Relaxed structures: amorphous Ho0.7Si0.3O1.41N0.16 on 4H-SiC

The learned potential PET-MAD made the insulator by melting and quenching. DFT then relaxed each cell, the stacks only partly.

A periodic stack with two interfaces, and hydrogen caps where the channel is cut (C120H24Ho28N8O66Si132), relaxed in r2SCAN:
378
Lattice="9.2284 5.328 0 -9.2284 5.328 0 0 0 45.6322" pbc="T T T"
Si 0.051 5.336 0.006
Si 3.081 5.316 0.088
C -1.508 4.422 0.527
C 0.016 1.761 0.565
C -7.665 4.44 0.617
C -4.562 4.426 0.575
C 4.631 4.42 0.589
C -6.113 7.086 0.559
C 0.007 7.104 0.605
C 3.102 7.097 0.634
C 6.19 7.08 0.578
C -1.536 9.745 0.596
C 1.552 4.434 0.681
C -3.059 7.097 0.655
Si -3.065 1.769 2.487
Si 0 1.773 2.483
Si -7.686 4.443 2.504
Si -4.604 4.439 2.495
Si -1.534 4.433 2.481
Si 1.538 4.437 2.541
Si 4.62 4.433 2.502
Si -6.144 7.1 2.485
Si -3.075 7.102 2.522
Si -0.001 7.105 2.505
Si 3.081 7.104 2.518
Si -1.539 9.764 2.499
C -1.538 0.888 3.142
C 1.538 0.888 3.142
C -6.152 3.552 3.142
C -3.076 3.552 3.142
C 0 3.552 3.142
C 3.076 3.552 3.142
C 6.152 3.552 3.142
C -4.614 6.216 3.142
C -1.538 6.216 3.142
C 1.538 6.216 3.142
C 4.614 6.216 3.142
C 0 8.88 3.142
Si -1.538 0.888 5.036
Si 1.538 0.888 5.036
Si -6.152 3.552 5.036
Si -3.076 3.552 5.036
Si 0 3.552 5.036
Si 3.076 3.552 5.036
Si 6.152 3.552 5.036
Si -4.614 6.216 5.036
Si -1.538 6.216 5.036
Si 1.538 6.216 5.036
Si 4.614 6.216 5.036
Si 0 8.88 5.036
C -3.076 1.776 5.666
C 0 1.776 5.666
C 3.076 1.776 5.666
C -7.69 4.44 5.666
C -4.614 4.44 5.666
C -1.538 4.44 5.666
C 1.538 4.44 5.666
C 4.614 4.44 5.666
C 7.69 4.44 5.666
C -3.076 7.104 5.666
C 0 7.104 5.666
C 3.076 7.104 5.666
Si -3.076 1.776 7.554
Si 0 1.776 7.554
Si 3.076 1.776 7.554
Si -7.69 4.44 7.554
Si -4.614 4.44 7.554
Si -1.538 4.44 7.554
Si 1.538 4.44 7.554
Si 4.614 4.44 7.554
Si 7.69 4.44 7.554
Si -3.076 7.104 7.554
Si 0 7.104 7.554
Si 3.076 7.104 7.554
C 0 0 8.178
C -4.614 2.664 8.178
C -1.538 2.664 8.178
C 1.538 2.664 8.178
C 4.614 2.664 8.178
C -6.152 5.328 8.178
C -3.076 5.328 8.178
C 0 5.328 8.178
C 3.076 5.328 8.178
C 6.152 5.328 8.178
C -1.538 7.992 8.178
C 1.538 7.992 8.178
Si 0 0 10.071
Si -4.614 2.664 10.071
Si -1.538 2.664 10.071
Si 1.538 2.664 10.071
Si 4.614 2.664 10.071
Si -6.152 5.328 10.071
Si -3.076 5.328 10.071
Si 0 5.328 10.071
Si 3.076 5.328 10.071
Si 6.152 5.328 10.071
Si -1.538 7.992 10.071
Si 1.538 7.992 10.071
C -3.076 1.776 10.702
C 0 1.776 10.702
C 3.076 1.776 10.702
C -7.69 4.44 10.702
C -4.614 4.44 10.702
C -1.538 4.44 10.702
C 1.538 4.44 10.702
C 4.614 4.44 10.702
C 7.69 4.44 10.702
C -3.076 7.104 10.702
C 0 7.104 10.702
C 3.076 7.104 10.702
H -3.076 1.776 11.772
H 0 1.776 11.772
H 3.076 1.776 11.772
H -7.69 4.44 11.772
H -4.614 4.44 11.772
H -1.538 4.44 11.772
H 1.538 4.44 11.772
H 4.614 4.44 11.772
H 7.69 4.44 11.772
H -3.076 7.104 11.772
H 0 7.104 11.772
H 3.076 7.104 11.772
H -3.076 1.776 15.632
H 0 1.776 15.632
H 3.076 1.776 15.632
H -7.69 4.44 15.632
H -4.614 4.44 15.632
H -1.538 4.44 15.632
H 1.538 4.44 15.632
H 4.614 4.44 15.632
H 7.69 4.44 15.632
H -3.076 7.104 15.632
H 0 7.104 15.632
H 3.076 7.104 15.632
C -3.076 1.776 16.702
C 0 1.776 16.702
C 3.076 1.776 16.702
C -7.69 4.44 16.702
C -4.614 4.44 16.702
C -1.538 4.44 16.702
C 1.538 4.44 16.702
C 4.614 4.44 16.702
C 7.69 4.44 16.702
C -3.076 7.104 16.702
C 0 7.104 16.702
C 3.076 7.104 16.702
Si 0 0 17.333
Si -4.614 2.664 17.333
Si -1.538 2.664 17.333
Si 1.538 2.664 17.333
Si 4.614 2.664 17.333
Si -6.152 5.328 17.333
Si -3.076 5.328 17.333
Si 0 5.328 17.333
Si 3.076 5.328 17.333
Si 6.152 5.328 17.333
Si -1.538 7.992 17.333
Si 1.538 7.992 17.333
C 0 0 19.227
C -4.614 2.664 19.227
C -1.538 2.664 19.227
C 1.538 2.664 19.227
C 4.614 2.664 19.227
C -6.152 5.328 19.227
C -3.076 5.328 19.227
C 0 5.328 19.227
C 3.076 5.328 19.227
C 6.152 5.328 19.227
C -1.538 7.992 19.227
C 1.538 7.992 19.227
Si -3.076 1.776 19.85
Si 0 1.776 19.85
Si 3.076 1.776 19.85
Si -7.69 4.44 19.85
Si -4.614 4.44 19.85
Si -1.538 4.44 19.85
Si 1.538 4.44 19.85
Si 4.614 4.44 19.85
Si 7.69 4.44 19.85
Si -3.076 7.104 19.85
Si 0 7.104 19.85
Si 3.076 7.104 19.85
C -3.076 1.776 21.738
C 0 1.776 21.738
C 3.076 1.776 21.738
C -7.69 4.44 21.738
C -4.614 4.44 21.738
C -1.538 4.44 21.738
C 1.538 4.44 21.738
C 4.614 4.44 21.738
C 7.69 4.44 21.738
C -3.076 7.104 21.738
C 0 7.104 21.738
C 3.076 7.104 21.738
Si -1.538 0.888 22.369
Si 1.538 0.888 22.369
Si -6.152 3.552 22.369
Si -3.076 3.552 22.369
Si 0 3.552 22.369
Si 3.076 3.552 22.369
Si 6.152 3.552 22.369
Si -4.614 6.216 22.369
Si -1.538 6.216 22.369
Si 1.538 6.216 22.369
Si 4.614 6.216 22.369
Si 0 8.88 22.369
C -1.538 0.888 24.262
C 1.538 0.888 24.262
C -6.152 3.552 24.262
C -3.076 3.552 24.262
C 0 3.552 24.262
C 3.076 3.552 24.262
C 6.152 3.552 24.262
C -4.614 6.216 24.262
C -1.538 6.216 24.262
C 1.538 6.216 24.262
C 4.614 6.216 24.262
C 0 8.88 24.262
Si 0.001 1.777 24.905
Si 3.066 1.78 24.899
Si -4.617 4.444 24.9
Si -1.547 4.441 24.893
Si 1.539 4.442 24.9
Si 4.619 4.44 24.92
Si 7.688 4.443 24.905
Si -3.091 7.103 24.901
Si -0.012 7.1 24.896
Si 3.077 7.111 24.91
Si 6.15 7.101 24.907
Si 1.539 9.764 24.902
C -0.011 1.791 26.805
C 3.023 1.801 26.803
C -1.57 4.447 26.779
C 4.61 4.445 26.847
C 7.683 4.448 26.794
C -4.635 4.466 26.773
C 1.535 4.467 26.831
C -3.137 7.108 26.786
C -0.057 7.09 26.821
C 3.06 7.128 26.825
C 6.136 7.104 26.803
C 1.529 9.759 26.794
Si -4.597 2.709 27.445
Si -1.566 2.677 27.41
Si 1.502 2.69 27.432
Si -9.222 5.326 27.446
Si -0.049 5.302 27.383
Si -6.169 5.355 27.412
Si 3.096 5.367 27.435
Si -1.624 8.003 27.39
Si 1.478 7.984 27.411
Si 4.555 2.647 27.457
Si -3.117 5.339 27.463
Si 6.168 5.343 27.48
O -1.527 2.728 29.038
O -6.181 5.428 29.045
O -1.775 7.965 29.033
O 4.429 2.593 29.107
O -4.558 2.823 29.065
O -0.058 5.171 29.111
O -3.104 5.321 29.075
O 6.27 5.311 29.132
O -9.174 5.357 29.054
O 3.182 5.429 29.095
O 1.349 7.916 29.078
O 1.455 2.881 29.167
Si 0.62 3.976 30.069
Ho 3.001 8.862 30.125
Ho -1.26 0.978 30.429
Ho 5.764 3.586 30.433
Ho -0.393 7.352 30.432
Ho -2.471 4.097 30.691
Si 2.998 5.583 30.685
Ho -6.002 6.806 30.892
O 1.555 4.918 31.024
O -0.332 3.257 31.176
O 3.02 7.037 31.376
O -1.516 9.252 31.358
O -2.851 2.105 31.488
O 4.156 4.798 31.542
O -1.536 6.027 31.606
O -6.481 4.914 31.748
O -4.233 7.582 32.204
O 2.191 2.475 32.518
N -0.221 0.465 32.709
Ho 4.926 6.64 32.769
Si 7.883 4.563 32.906
O -3.513 4.655 33.021
Ho 0.241 2.535 33.257
Ho -2.589 6.56 33.369
O 6.392 4.916 33.517
Ho 1.591 9.602 33.477
O -0.676 8.571 33.647
Ho 3.572 3.662 33.709
N 3.63 8.416 33.964
Si -4.097 3.787 34.267
O -2.969 2.539 34.526
O 1.38 4.171 34.547
N 3.953 5.768 34.737
O -0.968 5.581 34.939
N 1.329 7.051 35.031
Si 3.059 7.19 35.08
Si 0.661 5.505 35.214
N -7.531 5.338 35.392
O -3.001 7.701 35.64
O -0.136 2.195 35.715
O -3.961 4.587 35.707
O 3.635 2.794 35.81
Ho 5.977 5.525 35.838
Ho -0.779 8.097 35.829
O 8.223 4.994 36.023
Si 0.319 0.604 36.171
Ho -2.076 3.368 36.29
O 3.267 7.915 36.586
Ho -5.944 4.789 36.824
Si -4.218 7.98 36.769
Ho 1.705 3.119 36.869
O 0.808 5.143 36.855
O -2.775 1.724 37.356
N 5.37 4.086 37.611
O 0.905 0.987 37.7
O -4.661 6.668 37.757
O 0.076 8.209 37.771
Ho 1.816 6.961 37.987
O 1.58 3.713 38.979
O -6.689 3.948 39.034
Ho 5.796 5.646 39.181
O 3.855 7.01 39.208
O -1.791 5.958 39.259
Ho -1.005 8.034 39.651
O 7.746 4.89 39.848
Ho -8.489 5.5 39.777
Ho -3.783 6.098 39.776
Si 3.633 8.424 39.949
O 0.736 6.756 39.97
Ho -0.052 4.737 40.112
O -4.329 4.093 40.218
Ho 2.981 3.435 40.572
O -6.902 6.637 40.821
O 4.747 4.662 40.908
O 0.402 9.198 41.325
O -1.457 3.827 41.482
O 3.265 8.048 41.537
O -0.341 1.361 41.702
N 1.685 4.812 41.719
O 6.348 6.912 41.708
O -2.276 7.869 41.659
O -4.119 6.345 41.907
Ho 1.24 7.343 42.107
Si -1.537 2.396 42.191
Ho 7.706 4.62 42.328
Ho -4.476 4.295 42.623
Ho 4.541 6.06 42.571
Ho 1.564 0.941 42.839
Si -3.09 7.157 43.023
Si 1.574 4.441 43.344
O -1.544 2.581 43.842
N 1.609 2.854 43.9
O -6.047 5.223 43.933
O 6.115 5.251 43.916
O -3.011 5.587 43.929
O -4.31 7.929 43.914
O 2.947 5.247 44.036
O 0.312 5.325 43.986
O -1.728 7.892 43.961
O 4.676 7.91 43.98
O 1.591 8.001 44.028
O -0.045 10.555 43.97
Si -1.515 2.628 45.503
Si 1.57 2.676 45.615
Si -6.111 5.288 45.595
Si 6.166 5.301 45.565
Si -3.027 5.366 45.607
Si -4.556 7.972 45.563
Si -1.544 7.967 45.617
Si 1.563 7.994 45.622
Si 4.649 7.957 45.617
Si 0.002 10.613 45.607

A periodic stack with two interfaces, and hydrogen caps where the channel is cut (C120H24Ho28N8O66Si132), relaxed in r2SCAN:
378
Lattice="9.2284 5.328 0 -9.2284 5.328 0 0 0 45.023" pbc="T T T"
Si 1.566 2.662 0.067
Si 0.033 5.318 0.083
Si 3.101 5.344 0.062
Si -1.505 7.977 0.082
C -7.626 4.416 0.522
C 0.041 1.746 0.591
C -3.042 1.761 0.575
C -4.545 4.442 0.572
C -1.508 4.42 0.615
C 4.647 4.447 0.589
C -6.128 7.095 0.621
C -3.08 7.116 0.591
C 3.107 7.106 0.609
C -1.493 9.768 0.563
C 1.563 4.44 0.664
C 0.035 7.097 0.659
Si 0.007 1.764 2.502
Si -7.678 4.435 2.469
Si -4.598 4.441 2.488
Si -1.54 4.433 2.513
Si 1.54 4.44 2.544
Si 4.625 4.441 2.494
Si 7.698 4.445 2.491
Si -6.146 7.098 2.508
Si -3.087 7.106 2.502
Si 0.011 7.105 2.533
Si 3.083 7.106 2.506
Si 6.155 7.099 2.481
C -1.538 0.888 3.142
C 1.538 0.888 3.142
C -6.152 3.552 3.142
C -3.076 3.552 3.142
C 0 3.552 3.142
C 3.076 3.552 3.142
C 6.152 3.552 3.142
C -4.614 6.216 3.142
C -1.538 6.216 3.142
C 1.538 6.216 3.142
C 4.614 6.216 3.142
C 0 8.88 3.142
Si -1.538 0.888 5.036
Si 1.538 0.888 5.036
Si -6.152 3.552 5.036
Si -3.076 3.552 5.036
Si 0 3.552 5.036
Si 3.076 3.552 5.036
Si 6.152 3.552 5.036
Si -4.614 6.216 5.036
Si -1.538 6.216 5.036
Si 1.538 6.216 5.036
Si 4.614 6.216 5.036
Si 0 8.88 5.036
C -3.076 1.776 5.666
C 0 1.776 5.666
C 3.076 1.776 5.666
C -7.69 4.44 5.666
C -4.614 4.44 5.666
C -1.538 4.44 5.666
C 1.538 4.44 5.666
C 4.614 4.44 5.666
C 7.69 4.44 5.666
C -3.076 7.104 5.666
C 0 7.104 5.666
C 3.076 7.104 5.666
Si -3.076 1.776 7.554
Si 0 1.776 7.554
Si 3.076 1.776 7.554
Si -7.69 4.44 7.554
Si -4.614 4.44 7.554
Si -1.538 4.44 7.554
Si 1.538 4.44 7.554
Si 4.614 4.44 7.554
Si 7.69 4.44 7.554
Si -3.076 7.104 7.554
Si 0 7.104 7.554
Si 3.076 7.104 7.554
C 0 0 8.178
C -4.614 2.664 8.178
C -1.538 2.664 8.178
C 1.538 2.664 8.178
C 4.614 2.664 8.178
C -6.152 5.328 8.178
C -3.076 5.328 8.178
C 0 5.328 8.178
C 3.076 5.328 8.178
C 6.152 5.328 8.178
C -1.538 7.992 8.178
C 1.538 7.992 8.178
Si 0 0 10.071
Si -4.614 2.664 10.071
Si -1.538 2.664 10.071
Si 1.538 2.664 10.071
Si 4.614 2.664 10.071
Si -6.152 5.328 10.071
Si -3.076 5.328 10.071
Si 0 5.328 10.071
Si 3.076 5.328 10.071
Si 6.152 5.328 10.071
Si -1.538 7.992 10.071
Si 1.538 7.992 10.071
C -3.076 1.776 10.702
C 0 1.776 10.702
C 3.076 1.776 10.702
C -7.69 4.44 10.702
C -4.614 4.44 10.702
C -1.538 4.44 10.702
C 1.538 4.44 10.702
C 4.614 4.44 10.702
C 7.69 4.44 10.702
C -3.076 7.104 10.702
C 0 7.104 10.702
C 3.076 7.104 10.702
H -3.076 1.776 11.772
H 0 1.776 11.772
H 3.076 1.776 11.772
H -7.69 4.44 11.772
H -4.614 4.44 11.772
H -1.538 4.44 11.772
H 1.538 4.44 11.772
H 4.614 4.44 11.772
H 7.69 4.44 11.772
H -3.076 7.104 11.772
H 0 7.104 11.772
H 3.076 7.104 11.772
H -3.076 1.776 15.632
H 0 1.776 15.632
H 3.076 1.776 15.632
H -7.69 4.44 15.632
H -4.614 4.44 15.632
H -1.538 4.44 15.632
H 1.538 4.44 15.632
H 4.614 4.44 15.632
H 7.69 4.44 15.632
H -3.076 7.104 15.632
H 0 7.104 15.632
H 3.076 7.104 15.632
C -3.076 1.776 16.702
C 0 1.776 16.702
C 3.076 1.776 16.702
C -7.69 4.44 16.702
C -4.614 4.44 16.702
C -1.538 4.44 16.702
C 1.538 4.44 16.702
C 4.614 4.44 16.702
C 7.69 4.44 16.702
C -3.076 7.104 16.702
C 0 7.104 16.702
C 3.076 7.104 16.702
Si 0 0 17.333
Si -4.614 2.664 17.333
Si -1.538 2.664 17.333
Si 1.538 2.664 17.333
Si 4.614 2.664 17.333
Si -6.152 5.328 17.333
Si -3.076 5.328 17.333
Si 0 5.328 17.333
Si 3.076 5.328 17.333
Si 6.152 5.328 17.333
Si -1.538 7.992 17.333
Si 1.538 7.992 17.333
C 0 0 19.227
C -4.614 2.664 19.227
C -1.538 2.664 19.227
C 1.538 2.664 19.227
C 4.614 2.664 19.227
C -6.152 5.328 19.227
C -3.076 5.328 19.227
C 0 5.328 19.227
C 3.076 5.328 19.227
C 6.152 5.328 19.227
C -1.538 7.992 19.227
C 1.538 7.992 19.227
Si -3.076 1.776 19.85
Si 0 1.776 19.85
Si 3.076 1.776 19.85
Si -7.69 4.44 19.85
Si -4.614 4.44 19.85
Si -1.538 4.44 19.85
Si 1.538 4.44 19.85
Si 4.614 4.44 19.85
Si 7.69 4.44 19.85
Si -3.076 7.104 19.85
Si 0 7.104 19.85
Si 3.076 7.104 19.85
C -3.076 1.776 21.738
C 0 1.776 21.738
C 3.076 1.776 21.738
C -7.69 4.44 21.738
C -4.614 4.44 21.738
C -1.538 4.44 21.738
C 1.538 4.44 21.738
C 4.614 4.44 21.738
C 7.69 4.44 21.738
C -3.076 7.104 21.738
C 0 7.104 21.738
C 3.076 7.104 21.738
Si -1.538 0.888 22.369
Si 1.538 0.888 22.369
Si -6.152 3.552 22.369
Si -3.076 3.552 22.369
Si 0 3.552 22.369
Si 3.076 3.552 22.369
Si 6.152 3.552 22.369
Si -4.614 6.216 22.369
Si -1.538 6.216 22.369
Si 1.538 6.216 22.369
Si 4.614 6.216 22.369
Si 0 8.88 22.369
C -1.538 0.888 24.262
C 1.538 0.888 24.262
C -6.152 3.552 24.262
C -3.076 3.552 24.262
C 0 3.552 24.262
C 3.076 3.552 24.262
C 6.152 3.552 24.262
C -4.614 6.216 24.262
C -1.538 6.216 24.262
C 1.538 6.216 24.262
C 4.614 6.216 24.262
C 0 8.88 24.262
Si -0.003 1.78 24.926
Si 3.063 1.783 24.938
Si -7.691 4.444 24.898
Si -4.62 4.439 24.905
Si -1.535 4.429 24.869
Si 1.53 4.429 24.937
Si 4.6 4.447 24.923
Si 7.678 4.433 24.872
Si -3.087 7.109 24.876
Si 0.004 7.104 24.88
Si 3.08 7.107 24.928
Si 6.143 7.107 24.912
C -1.553 4.421 26.734
C 7.627 4.409 26.746
C -0.047 1.77 26.828
C -7.715 4.457 26.779
C -4.634 4.456 26.829
C 4.559 4.468 26.84
C -3.112 7.115 26.763
C -0.009 7.104 26.761
C 3.062 7.132 26.847
C 6.111 7.12 26.808
C 3.036 1.797 26.866
C 1.49 4.425 26.871
Si -3.059 5.33 27.291
Si -1.55 7.965 27.32
Si -6.189 5.344 27.438
Si -0.058 5.33 27.374
Si 6.124 5.348 27.41
Si 9.148 5.295 27.358
Si 1.51 8.024 27.444
Si -4.629 2.692 27.521
Si -1.588 2.66 27.465
Si 4.582 2.689 27.464
Si 2.999 5.367 27.499
Si 1.456 2.631 27.634
O -2.844 5.39 28.959
O 6.21 5.379 29.044
O -1.567 7.741 29.02
O -0.24 10.428 28.951
O -1.703 2.743 29.093
O 4.657 2.775 29.112
O -6.202 5.318 29.107
O -0.304 5.432 29.051
O 1.455 8.04 29.058
O -4.535 2.845 29.185
O 2.809 5.429 29.151
N 1.354 2.56 29.378
Si -1.678 6.287 29.848
Ho -8.065 5.711 30.229
Ho -4.437 4.907 30.417
Ho -2.861 8.986 30.417
Ho 3.063 3.677 30.477
Ho 1.491 6.64 30.603
Ho 6.014 7.004 30.576
Ho -0.401 3.494 30.75
O -3.004 6.664 30.964
O 4.77 4.834 31.233
O -0.695 6.18 31.214
O -1.015 1.411 31.354
O -3.011 3.815 31.587
O 1.457 4.597 31.647
O 0.851 9.572 31.879
O 2.826 7.551 32.249
O -5.511 5.521 32.465
O -2.242 9.359 32.514
O 3.592 2.83 32.684
Ho -2.142 5.662 32.842
Ho 8.567 5.373 32.893
O 5.277 6.712 32.985
O -0.862 3.896 33.113
O 1.488 1.256 33.343
Ho -6.931 4.081 33.421
Ho 5.049 4.323 33.388
Si -6.105 6.789 33.362
Si 3.744 7.038 33.512
Ho 0.983 4.642 33.855
O 3.156 5.588 34.075
Ho -2.516 2.512 34.312
O -0.165 6.418 34.418
O -2.678 7.098 34.513
O -0.918 1.162 34.719
N 3.624 8.126 34.814
O -5.87 6.612 34.977
Si -1.312 7.091 35.343
O 1.327 9.884 35.441
O -2.441 4.234 35.519
Ho 0.991 1.487 35.642
O 4.826 3.974 35.633
O 5.808 6.446 35.782
O 1.005 3.661 35.892
O -0.906 8.63 35.86
Ho 3.8 5.973 36.251
Ho -5.878 4.063 36.737
Ho 6.63 4.702 36.656
Si 0.345 9.408 36.686
O -1.506 6.344 36.819
Si -2.488 4.951 36.945
Ho -4.964 7.546 36.871
O -4.03 5.453 37.227
O 8.764 5.409 37.268
O -6.869 6.179 37.605
N 1.338 8.554 37.689
O 3.052 4.44 37.822
O 3.934 7.615 37.877
Ho 0.85 4.397 37.987
O -3.296 8.421 38.002
N -1.687 4.246 38.292
O 5.721 5.816 38.489
Ho -1.406 1.555 38.954
O 0.844 2.413 39.056
Si 2.214 1.42 39.187
O 0.858 6.289 39.226
Si 4.749 7.053 39.155
Si 0.897 7.963 39.205
Ho -2.084 7.082 39.27
O -5.51 7.434 39.272
Ho 4.45 4.148 39.537
O -0.569 8.588 39.644
Si -2.416 4.084 39.846
N -3.405 2.724 39.909
O -3.229 5.424 40.331
O 3.912 6.236 40.322
O 1.875 8.221 40.514
N -7.101 6.067 40.738
O -1.191 3.548 40.806
O -3.298 8.269 40.769
N 7.874 6.044 40.886
O 2.613 3.97 41.238
O -0.887 6.544 41.286
Ho 1.829 6.252 41.474
Ho -4.786 6.571 41.455
Ho 0.223 2.078 41.683
Ho -1.685 9.399 41.73
Ho -3.007 1.916 42.049
Ho -7.348 4.379 42.135
Si 2.996 3.662 42.779
Si -1.322 6.241 42.765
N 4.341 2.782 43.213
O -9.071 5.259 43.247
O 6.285 5.286 43.269
O -5.871 5.379 43.313
O -2.734 5.539 43.3
O 1.577 7.786 43.297
O 4.639 7.969 43.335
O -1.372 2.565 43.357
O 1.633 2.86 43.41
O 2.946 5.209 43.41
O -0.051 5.429 43.434
O -1.438 7.788 43.44
Si -4.58 2.658 44.945
Si 4.596 2.684 44.918
Si -9.163 5.303 44.918
Si 6.189 5.317 44.915
Si 1.575 7.933 44.944
Si -1.488 2.634 44.98
Si -6.053 5.34 44.954
Si -3.009 5.344 44.989
